Relaxed structures from a DFT study of interstitial F at the metastable form of the coincidence interface of Si-terminated NiSi2(111) with O-terminated α-quartz SiO2(0001)

They can include metastable forms and reference structures, such as a clean host or a free molecule. Learned potentials proposed many of the starting structures, and made any amorphous part.

A slab (FNi37O48Si94, net moment 3.8 μB), relaxed in r2SCAN with the first 33 atoms held:
180
Lattice="9.52 3.2978 0 -7.616 6.5957 0 0 0 39.92" pbc="T T F"
Si -4.725 6.438 15.118
Si 0.007 7.894 15.111
Si -1.216 3.281 15.294
Si 3.422 4.505 15.457
O 3.299 1.285 15.722
O 0.062 6.481 15.89
O -1.65 4.631 16.091
O -0.281 2.346 16.247
O 0.057 9.114 16.187
O -5.008 5.403 16.331
O 2.869 5.795 16.277
O 3.897 3.492 16.68
Si -0.904 5.771 17.042
Si 3.814 1.872 17.183
Si 0.181 2.374 17.831
Si 2.185 5.782 17.799
Si 0.182 8.958 17.827
Si -5.48 5.61 17.904
Si 5.989 5.664 18.043
Ni -1.783 7.681 18.413
Ni 2.107 1.283 18.648
Ni 0.314 4.602 18.624
Ni 4.049 4.513 18.654
Ni 2.094 7.889 18.708
Ni -3.618 4.494 18.822
Ni 7.812 4.509 18.758
Si 5.904 3.304 19.25
Si 0.221 0.179 19.264
Si 2.149 3.438 19.348
Si -1.619 3.474 19.327
Si -3.626 6.698 19.329
Si 3.986 6.716 19.282
Si 0.19 6.78 19.31
O 2.369 9.024 6.499
O -2.161 7.372 6.634
O 0.917 4.116 6.867
O 5.607 5.749 6.884
O 2.716 2.305 7.58
O 7.406 3.977 7.663
O -0.723 0.845 8.048
Si 1.934 9.236 8.041
O 4.071 2.454 8.067
Si 1.759 3.571 8.133
Si -2.754 7.574 8.122
Si 6.479 5.287 8.163
O -3.748 6.403 8.604
O 0.891 8.163 8.632
O -2.022 3.091 8.765
O 2.732 4.644 8.852
O -6.349 6.037 9.072
O 0.669 3 9.193
O 5.406 4.817 9.288
O -1.659 7.823 9.288
Si -4.89 6.228 9.724
Si -0.811 3.177 9.828
Si -0.18 8.156 9.83
Si 3.929 4.665 9.935
O -0.829 4.64 10.506
O 7.409 2.969 10.627
O -4.493 4.937 10.628
O 2.665 0.952 10.655
O 3.832 3.348 10.869
O 3.707 5.946 10.896
O 0.284 7.018 10.877
O -1.079 2.083 10.988
Si 3.14 2.122 11.643
Si -0.284 5.696 11.583
Si 7.878 4.062 11.708
Si 4.318 7.215 11.66
O 3.105 8.001 12.363
O 1.82 2.614 12.455
O 0.935 5.099 12.483
O -1.557 6.095 12.493
O 9.083 3.494 12.613
O 4.261 1.536 12.65
O 6.617 4.407 12.679
O 5.371 6.718 12.8
Si 1.165 3.768 13.372
Si -2.434 7.062 13.414
Si 2.334 8.977 13.363
Si 5.896 5.46 13.666
O -0.311 3.442 13.963
O -3.429 6.056 14.233
O 1.32 8.035 14.207
O -6.095 6.474 14.27
O -1.409 7.941 14.333
O 4.644 4.796 14.465
O 2.167 3.958 14.629
O -2.599 2.599 14.845
Si -1.712 7.782 20.761
Si 2.13 1.244 20.897
Si 0.261 4.535 20.886
Si 4.038 4.471 20.884
Si 2.122 7.831 20.936
Si 7.844 4.533 20.964
Si -3.538 4.551 21.003
Ni 0.225 0.141 21.738
Ni 5.943 3.376 21.676
Ni -3.59 6.744 21.746
Ni 0.202 6.736 21.714
Ni 4.048 6.692 21.679
Ni -1.635 3.432 21.754
Ni 2.145 3.429 21.765
Si -5.489 5.616 22.435
Si 2.117 5.636 22.432
Si 5.957 5.596 22.418
Si 0.25 2.328 22.476
Si 4.04 2.324 22.468
Si -1.677 5.643 22.464
Si 0.227 8.919 22.451
Si 0.221 0.134 24.045
Si -1.66 3.436 24.044
Si 5.938 3.408 23.994
Si -3.584 6.734 24.034
Si 0.213 6.731 24.018
Si 4.034 6.717 24.004
Si 2.145 3.427 24.05
Ni 0.244 2.334 24.824
Ni 4.05 2.324 24.82
Ni -5.488 5.615 24.785
Ni -1.688 5.643 24.807
Ni 2.12 5.641 24.783
Ni 5.946 5.611 24.752
Ni 0.215 8.92 24.8
Si -3.579 4.513 25.548
Si 4.032 4.529 25.523
Si 2.147 1.22 25.575
Si 0.216 4.543 25.558
Si 7.847 4.525 25.554
Si -1.677 7.827 25.614
Si 2.124 7.83 25.564
Si -5.469 5.615 27.14
Si 2.119 5.637 27.126
Si 5.94 5.602 27.101
Si -1.691 5.656 27.142
Si 0.224 8.911 27.145
Si 0.242 2.336 27.15
Si 4.05 2.305 27.159
Ni 4.024 4.504 27.804
Ni 7.857 4.518 27.849
Ni 2.148 1.216 27.888
Ni -3.562 4.5 27.852
Ni 0.194 4.565 27.86
Ni 2.136 7.829 27.866
Ni -1.676 7.827 27.96
Si 2.104 3.445 28.633
Si 4.032 6.695 28.644
Si 0.254 0.114 28.694
Si -1.675 3.408 28.681
Si 5.935 3.443 28.704
Si -3.573 6.688 28.723
Si 0.239 6.768 28.731
Si 4.027 4.45 30.171
Si 7.92 4.491 30.194
Si 0.149 4.656 30.216
Si 2.258 1.274 30.307
Si -3.538 4.449 30.257
Si 2.173 7.821 30.296
Si -1.74 7.884 30.486
Ni 0.347 0.137 30.95
Ni 1.945 3.544 30.861
Ni 4.11 6.679 30.852
Ni -1.623 3.372 30.957
Ni 6.033 3.556 30.953
Ni -3.597 6.559 30.977
Ni 0.249 6.834 30.999
Ni 3.989 2.376 31.365
Si 0.293 2.264 31.779
Si -5.475 5.505 31.84
Si -1.686 5.637 31.791
Si 0.257 9.029 31.815
Si 5.949 5.626 32
Si 1.494 5.382 32.346
Ni 3.638 4.725 32.385
Si 2.534 2.821 33.028
Si -1.527 2.555 33.331
Si 4.1 6.786 33.255
Si -0.208 0.336 33.369
Si -0.547 4.701 33.622
F -0.575 5.363 35.077

A slab (FNi37O48Si94, net moment 3.8 μB), relaxed in r2SCAN with the first 33 atoms held:
180
Lattice="9.52 3.2978 0 -7.616 6.5957 0 0 0 39.92" pbc="T T F"
Si -4.725 6.438 15.118
Si 0.007 7.894 15.111
Si -1.216 3.281 15.294
Si 3.422 4.505 15.457
O 3.299 1.285 15.722
O 0.062 6.481 15.89
O -1.65 4.631 16.091
O -0.281 2.346 16.247
O 0.057 9.114 16.187
O -5.008 5.403 16.331
O 2.869 5.795 16.277
O 3.897 3.492 16.68
Si -0.904 5.771 17.042
Si 3.814 1.872 17.183
Si 0.181 2.374 17.831
Si 2.185 5.782 17.799
Si 0.182 8.958 17.827
Si -5.48 5.61 17.904
Si 5.989 5.664 18.043
Ni -1.783 7.681 18.413
Ni 2.107 1.283 18.648
Ni 0.314 4.602 18.624
Ni 4.049 4.513 18.654
Ni 2.094 7.889 18.708
Ni -3.618 4.494 18.822
Ni 7.812 4.509 18.758
Si 5.904 3.304 19.25
Si 0.221 0.179 19.264
Si 2.149 3.438 19.348
Si -1.619 3.474 19.327
Si -3.626 6.698 19.329
Si 3.986 6.716 19.282
Si 0.19 6.78 19.31
O 2.368 9.023 6.498
O -2.161 7.374 6.634
O 0.919 4.119 6.866
O 5.606 5.747 6.884
O 2.717 2.307 7.58
O 7.406 3.977 7.663
O -0.723 0.844 8.047
Si 1.934 9.235 8.041
O 4.071 2.455 8.069
Si 1.759 3.572 8.132
Si -2.754 7.574 8.122
Si 6.479 5.286 8.163
O -3.748 6.403 8.602
O 0.891 8.163 8.633
O -2.022 3.09 8.764
O 2.733 4.645 8.853
O -6.349 6.037 9.072
O 0.669 3.002 9.191
O 5.406 4.817 9.289
O -1.66 7.823 9.288
Si -4.889 6.229 9.723
Si -0.812 3.177 9.827
Si -0.18 8.155 9.831
Si 3.93 4.666 9.936
O -0.831 4.639 10.507
O 7.408 2.967 10.629
O -4.493 4.938 10.628
O 2.664 0.953 10.653
O 3.831 3.349 10.87
O 3.707 5.947 10.896
O 0.284 7.016 10.877
O -1.078 2.081 10.985
Si 3.141 2.121 11.643
Si -0.283 5.694 11.583
Si 7.877 4.062 11.708
Si 4.318 7.216 11.66
O 3.105 8.002 12.363
O 1.821 2.611 12.457
O 0.937 5.096 12.48
O -1.554 6.092 12.496
O 4.263 1.533 12.647
O 9.082 3.495 12.613
O 6.617 4.409 12.679
O 5.37 6.719 12.801
Si 1.166 3.766 13.372
Si -2.433 7.06 13.414
Si 2.334 8.978 13.363
Si 5.896 5.461 13.666
O -0.311 3.441 13.963
O -3.429 6.056 14.233
O 1.32 8.035 14.207
O -6.095 6.474 14.27
O -1.409 7.941 14.333
O 4.644 4.796 14.465
O 2.167 3.958 14.629
O -2.599 2.599 14.845
Si -1.713 7.782 20.761
Si 2.132 1.245 20.897
Si 0.26 4.538 20.885
Si 4.039 4.471 20.883
Si 2.124 7.83 20.937
Si -3.537 4.548 21.003
Si 7.848 4.528 20.963
Ni 0.23 0.137 21.742
Ni -1.632 3.429 21.747
Ni 5.942 3.375 21.675
Ni -3.59 6.742 21.741
Ni 0.201 6.739 21.718
Ni 4.05 6.69 21.683
Ni 2.144 3.434 21.764
Si -5.484 5.613 22.444
Si 2.116 5.639 22.437
Si 5.962 5.596 22.42
Si 0.252 2.326 22.475
Si 4.038 2.322 22.462
Si -1.677 5.639 22.46
Si 0.228 8.922 22.456
Si 0.231 0.13 24.048
Si -1.655 3.43 24.036
Si 2.141 3.432 24.047
Si 5.937 3.407 23.992
Si -3.583 6.729 24.03
Si 0.209 6.739 24.021
Si 4.039 6.713 24.008
Ni 0.248 2.33 24.821
Ni 4.041 2.319 24.81
Ni -5.475 5.605 24.801
Ni -1.688 5.634 24.798
Ni 5.955 5.608 24.755
Ni 2.112 5.65 24.792
Ni 0.217 8.932 24.81
Si 4.031 4.528 25.498
Si 2.143 1.215 25.58
Si -3.567 4.505 25.57
Si 0.211 4.537 25.562
Si 7.857 4.534 25.573
Si -1.681 7.822 25.59
Si 2.124 7.842 25.575
Si 0.249 2.337 27.146
Si 4.04 2.302 27.141
Si -1.694 5.645 27.131
Si 5.954 5.599 27.098
Si 2.11 5.651 27.129
Si 0.228 8.937 27.146
Si -5.454 5.614 27.152
Ni 4.021 4.508 27.768
Ni 2.147 1.214 27.901
Ni -3.544 4.475 27.896
Ni 7.878 4.544 27.895
Ni 0.192 4.559 27.868
Ni -1.681 7.824 27.919
Ni 2.135 7.862 27.89
Si 2.106 3.442 28.626
Si 5.938 3.446 28.633
Si 4.027 6.69 28.617
Si -3.578 6.683 28.715
Si 0.229 6.768 28.689
Si 0.258 0.153 28.752
Si -1.652 3.422 28.772
Si 4.022 4.425 30.094
Si 0.168 4.664 30.228
Si 2.236 1.282 30.324
Si -3.548 4.411 30.299
Si 7.912 4.523 30.25
Si 2.147 7.866 30.274
Si -1.789 7.865 30.377
Ni 4.029 6.637 30.826
Ni 6.002 3.544 30.86
Ni 1.998 3.602 30.852
Ni -3.614 6.525 30.97
Ni 0.202 6.845 30.952
Ni 0.324 0.175 31.069
Ni -1.571 3.387 31.125
Ni 3.999 2.33 31.312
Si 0.147 8.972 31.744
Si -5.482 5.476 31.824
Si -1.692 5.703 31.809
Si 5.845 5.597 31.903
Si 0.39 2.38 31.98
Si 1.937 5.785 31.984
Ni 3.796 4.605 32.335
Si 2.64 2.772 33.023
Si 8.889 3.771 33.204
Si -0.547 4.343 33.341
Si 3.836 6.784 33.269
Si -1.915 2.492 33.431
F -7.543 6.59 34.552

A slab (FNi37O48Si94, net moment 3.8 μB), relaxed in r2SCAN with the first 33 atoms held:
180
Lattice="9.52 3.2978 0 -7.616 6.5957 0 0 0 39.92" pbc="T T F"
Si -4.725 6.438 15.118
Si 0.007 7.894 15.111
Si -1.216 3.281 15.294
Si 3.422 4.505 15.457
O 3.299 1.285 15.722
O 0.062 6.481 15.89
O -1.65 4.631 16.091
O -0.281 2.346 16.247
O 0.057 9.114 16.187
O -5.008 5.403 16.331
O 2.869 5.795 16.277
O 3.897 3.492 16.68
Si -0.904 5.771 17.042
Si 3.814 1.872 17.183
Si 0.181 2.374 17.831
Si 2.185 5.782 17.799
Si 0.182 8.958 17.827
Si -5.48 5.61 17.904
Si 5.989 5.664 18.043
Ni -1.783 7.681 18.413
Ni 2.107 1.283 18.648
Ni 0.314 4.602 18.624
Ni 4.049 4.513 18.654
Ni 2.094 7.889 18.708
Ni -3.618 4.494 18.822
Ni 7.812 4.509 18.758
Si 5.904 3.304 19.25
Si 0.221 0.179 19.264
Si 2.149 3.438 19.348
Si -1.619 3.474 19.327
Si -3.626 6.698 19.329
Si 3.986 6.716 19.282
Si 0.19 6.78 19.31
O 2.371 9.024 6.499
O -2.166 7.371 6.631
O 0.914 4.116 6.867
O 5.606 5.748 6.882
O 2.713 2.304 7.58
O 7.407 3.978 7.661
O -0.723 0.844 8.047
Si 1.933 9.235 8.041
O 4.068 2.453 8.067
Si 1.756 3.571 8.133
Si -2.758 7.572 8.12
Si 6.478 5.286 8.161
O -3.752 6.402 8.602
O 0.889 8.163 8.63
O -2.023 3.09 8.764
O 2.731 4.644 8.852
O -6.352 6.036 9.075
O 0.667 3 9.194
O 5.405 4.816 9.286
O -1.661 7.82 9.285
Si -4.891 6.226 9.724
Si -0.814 3.175 9.828
Si -0.182 8.153 9.828
Si 3.929 4.664 9.934
O -0.834 4.636 10.51
O 7.405 2.964 10.628
O -4.494 4.935 10.627
O 2.664 0.95 10.656
O 3.831 3.346 10.868
O 3.707 5.943 10.896
O 0.284 7.013 10.872
O -1.083 2.079 10.985
Si 3.14 2.12 11.643
Si -0.284 5.693 11.582
Si 7.878 4.056 11.707
Si 4.321 7.211 11.66
O 3.111 7.994 12.371
O 1.82 2.613 12.455
O 0.935 5.098 12.481
O -1.555 6.096 12.495
O 9.089 3.489 12.604
O 4.261 1.536 12.65
O 6.621 4.399 12.685
O 5.379 6.712 12.795
Si 1.165 3.767 13.372
Si -2.434 7.062 13.414
Si 2.336 8.975 13.362
Si 5.899 5.456 13.666
O -0.311 3.441 13.963
O -3.43 6.055 14.233
O 1.319 8.036 14.206
O -6.096 6.474 14.271
O -1.41 7.941 14.334
O 4.644 4.796 14.465
O 2.167 3.958 14.629
O -2.599 2.597 14.846
Si -1.713 7.781 20.76
Si 2.135 1.239 20.899
Si 0.258 4.534 20.886
Si 4.039 4.471 20.884
Si 2.123 7.827 20.937
Si -3.537 4.546 21.003
Si 7.846 4.528 20.963
Ni 0.229 0.137 21.735
Ni 5.943 3.374 21.671
Ni -3.586 6.737 21.746
Ni 0.199 6.736 21.714
Ni 4.048 6.691 21.681
Ni -1.635 3.426 21.751
Ni 2.144 3.429 21.755
Si -5.486 5.613 22.44
Si 2.114 5.634 22.427
Si 5.957 5.593 22.42
Si 0.228 8.919 22.449
Si 0.252 2.325 22.471
Si 4.039 2.32 22.458
Si -1.675 5.635 22.466
Si 0.228 0.132 24.044
Si -1.659 3.424 24.041
Si 2.143 3.425 24.039
Si 5.937 3.405 23.989
Si -3.574 6.722 24.035
Si 0.209 6.733 24.018
Si 4.033 6.717 24.006
Ni 0.248 2.33 24.814
Ni 4.046 2.316 24.798
Ni -5.481 5.617 24.795
Ni -1.676 5.622 24.815
Ni 2.111 5.64 24.772
Ni 5.939 5.604 24.753
Ni 0.217 8.928 24.802
Si 4.018 4.52 25.511
Si 2.146 1.224 25.583
Si -3.576 4.504 25.556
Si 0.225 4.528 25.581
Si 7.851 4.534 25.556
Si -1.681 7.818 25.587
Si 2.125 7.829 25.553
Si 0.249 2.334 27.143
Si 4.043 2.299 27.131
Si -5.461 5.623 27.145
Si -1.682 5.629 27.146
Si 2.105 5.641 27.113
Si 5.932 5.601 27.093
Si 0.224 8.93 27.138
Ni 3.99 4.499 27.788
Ni 2.151 1.228 27.908
Ni -3.561 4.486 27.873
Ni 0.218 4.539 27.909
Ni 7.861 4.548 27.864
Ni -1.678 7.814 27.915
Ni 2.135 7.84 27.858
Si 5.929 3.446 28.625
Si 4.025 6.689 28.617
Si 0.246 0.134 28.686
Si -1.672 3.426 28.732
Si 2.104 3.417 28.745
Si -3.574 6.683 28.718
Si 0.233 6.762 28.686
Si 3.997 4.429 30.099
Si 7.908 4.526 30.214
Si 2.146 7.834 30.241
Si 2.237 1.253 30.324
Si -3.566 4.428 30.276
Si 0.188 4.652 30.265
Si -1.749 7.87 30.384
Ni 6.004 3.546 30.849
Ni 4.028 6.64 30.83
Ni 0.329 0.122 30.948
Ni 0.208 6.849 30.942
Ni -3.601 6.537 30.979
Ni -1.614 3.418 31.062
Ni 1.946 3.522 31.08
Ni 4.032 2.319 31.301
Si 0.218 2.238 31.842
Si -5.481 5.488 31.818
Si -1.675 5.707 31.807
Si 0.208 9.033 31.763
Si 5.938 5.618 31.885
Si 1.955 5.821 31.992
Ni 3.929 4.665 32.333
Si 2.986 2.878 33.068
Si -0.528 4.29 33.297
Si 3.757 6.811 33.282
Si -0.321 0.277 33.383
Si -1.753 2.334 33.403
F 2.467 2.277 34.44

A slab (FNi37O48Si94, net moment 3.8 μB), relaxed in r2SCAN with the first 33 atoms held:
180
Lattice="9.52 3.2978 0 -7.616 6.5957 0 0 0 39.92" pbc="T T F"
Si -4.725 6.438 15.118
Si 0.007 7.894 15.111
Si -1.216 3.281 15.294
Si 3.422 4.505 15.457
O 3.299 1.285 15.722
O 0.062 6.481 15.89
O -1.65 4.631 16.091
O -0.281 2.346 16.247
O 0.057 9.114 16.187
O -5.008 5.403 16.331
O 2.869 5.795 16.277
O 3.897 3.492 16.68
Si -0.904 5.771 17.042
Si 3.814 1.872 17.183
Si 0.181 2.374 17.831
Si 2.185 5.782 17.799
Si 0.182 8.958 17.827
Si -5.48 5.61 17.904
Si 5.989 5.664 18.043
Ni -1.783 7.681 18.413
Ni 2.107 1.283 18.648
Ni 0.314 4.602 18.624
Ni 4.049 4.513 18.654
Ni 2.094 7.889 18.708
Ni -3.618 4.494 18.822
Ni 7.812 4.509 18.758
Si 5.904 3.304 19.25
Si 0.221 0.179 19.264
Si 2.149 3.438 19.348
Si -1.619 3.474 19.327
Si -3.626 6.698 19.329
Si 3.986 6.716 19.282
Si 0.19 6.78 19.31
O 2.366 9.025 6.497
O -2.161 7.376 6.634
O 0.921 4.121 6.865
O 5.605 5.746 6.884
O 2.716 2.307 7.582
O 7.405 3.977 7.666
O -0.724 0.845 8.046
Si 1.933 9.235 8.04
O 4.072 2.456 8.068
Si 1.76 3.575 8.132
Si -2.754 7.575 8.123
Si 6.478 5.288 8.165
O -3.749 6.404 8.603
O 0.891 8.164 8.633
O -2.022 3.091 8.764
O 2.734 4.648 8.853
O -6.349 6.036 9.07
O 0.669 3.005 9.191
O 5.406 4.82 9.292
O -1.66 7.822 9.289
Si -4.89 6.227 9.723
Si -0.811 3.177 9.827
Si -0.18 8.155 9.831
Si 3.929 4.666 9.938
O -0.833 4.639 10.509
O 7.409 2.966 10.631
O -4.494 4.935 10.626
O 2.663 0.95 10.655
O 3.83 3.347 10.868
O 3.705 5.944 10.901
O 0.285 7.015 10.876
O -1.076 2.08 10.984
Si 3.14 2.119 11.643
Si -0.283 5.694 11.583
Si 7.876 4.063 11.708
Si 4.316 7.217 11.661
O 3.101 8.007 12.358
O 1.821 2.611 12.457
O 0.937 5.096 12.48
O -1.553 6.094 12.497
O 4.263 1.534 12.647
O 9.077 3.497 12.619
O 6.613 4.413 12.675
O 5.366 6.723 12.805
Si 1.166 3.766 13.372
Si -2.433 7.061 13.414
Si 2.332 8.979 13.363
Si 5.894 5.463 13.666
O -0.311 3.442 13.964
O -3.429 6.056 14.233
O 1.32 8.034 14.207
O -6.095 6.473 14.27
O -1.41 7.942 14.333
O 4.644 4.796 14.465
O 2.167 3.958 14.629
O -2.599 2.599 14.844
Si -1.715 7.781 20.762
Si 2.13 1.248 20.895
Si 0.259 4.537 20.887
Si 4.039 4.471 20.883
Si 2.12 7.83 20.935
Si 7.844 4.529 20.963
Si -3.54 4.555 21.003
Ni 0.228 0.139 21.737
Ni -1.638 3.43 21.745
Ni 5.942 3.374 21.68
Ni -3.595 6.75 21.749
Ni 0.199 6.737 21.721
Ni 4.049 6.692 21.678
Ni 2.146 3.433 21.765
Si -5.489 5.613 22.442
Si 2.117 5.639 22.433
Si 5.957 5.597 22.422
Si 0.249 2.329 22.466
Si 4.039 2.328 22.477
Si -1.683 5.641 22.459
Si 0.229 8.921 22.455
Si 0.23 0.134 24.042
Si -1.669 3.433 24.034
Si 2.143 3.43 24.049
Si 5.939 3.408 24
Si -3.592 6.741 24.038
Si 0.204 6.736 24.023
Si 4.031 6.711 24.003
Ni 0.238 2.337 24.804
Ni 4.047 2.334 24.84
Ni -5.485 5.603 24.802
Ni -1.704 5.636 24.796
Ni 2.11 5.644 24.783
Ni 5.941 5.607 24.758
Ni 0.226 8.93 24.807
Si 0.205 4.542 25.545
Si 4.021 4.544 25.542
Si 2.134 1.22 25.555
Si -3.581 4.502 25.573
Si 7.851 4.536 25.562
Si -1.67 7.824 25.594
Si 2.123 7.826 25.575
Si 0.239 2.344 27.128
Si -1.708 5.647 27.123
Si 2.102 5.643 27.127
Si 5.929 5.607 27.107
Si 0.242 8.938 27.148
Si 4.052 2.322 27.168
Si -5.47 5.601 27.151
Ni 4.003 4.536 27.841
Ni 0.172 4.564 27.837
Ni 2.139 1.215 27.858
Ni -3.567 4.478 27.907
Ni 7.864 4.552 27.871
Ni -1.643 7.827 27.924
Ni 2.132 7.829 27.888
Si 2.081 3.435 28.614
Si 5.935 3.455 28.625
Si -3.573 6.71 28.622
Si 0.256 0.145 28.696
Si 4.024 6.708 28.724
Si -1.673 3.416 28.755
Si 0.242 6.751 28.76
Si 3.998 4.439 30.215
Si 7.925 4.537 30.231
Si 0.142 4.624 30.171
Si 2.143 7.839 30.248
Si 2.263 1.242 30.296
Si -3.554 4.435 30.326
Si -1.689 7.892 30.406
Ni 1.893 3.455 30.827
Ni 6.039 3.517 30.831
Ni -3.521 6.604 30.823
Ni 0.343 0.132 30.963
Ni 4.048 6.738 30.99
Ni -1.596 3.391 31.115
Ni 0.287 6.774 31.086
Ni 3.994 2.379 31.363
Si 5.83 5.545 31.847
Si -5.398 5.628 31.777
Si -1.715 5.734 31.764
Si 0.211 9.01 31.78
Si 0.299 2.175 31.971
Ni 3.462 4.757 32.375
Si 1.194 4.941 32.458
Si 2.405 6.921 32.654
Si 2.564 2.733 33.028
Si -1.819 2.185 33.331
F -4.964 5.753 33.33
Si 9.205 3.433 33.422
Si -0.921 4.314 33.381
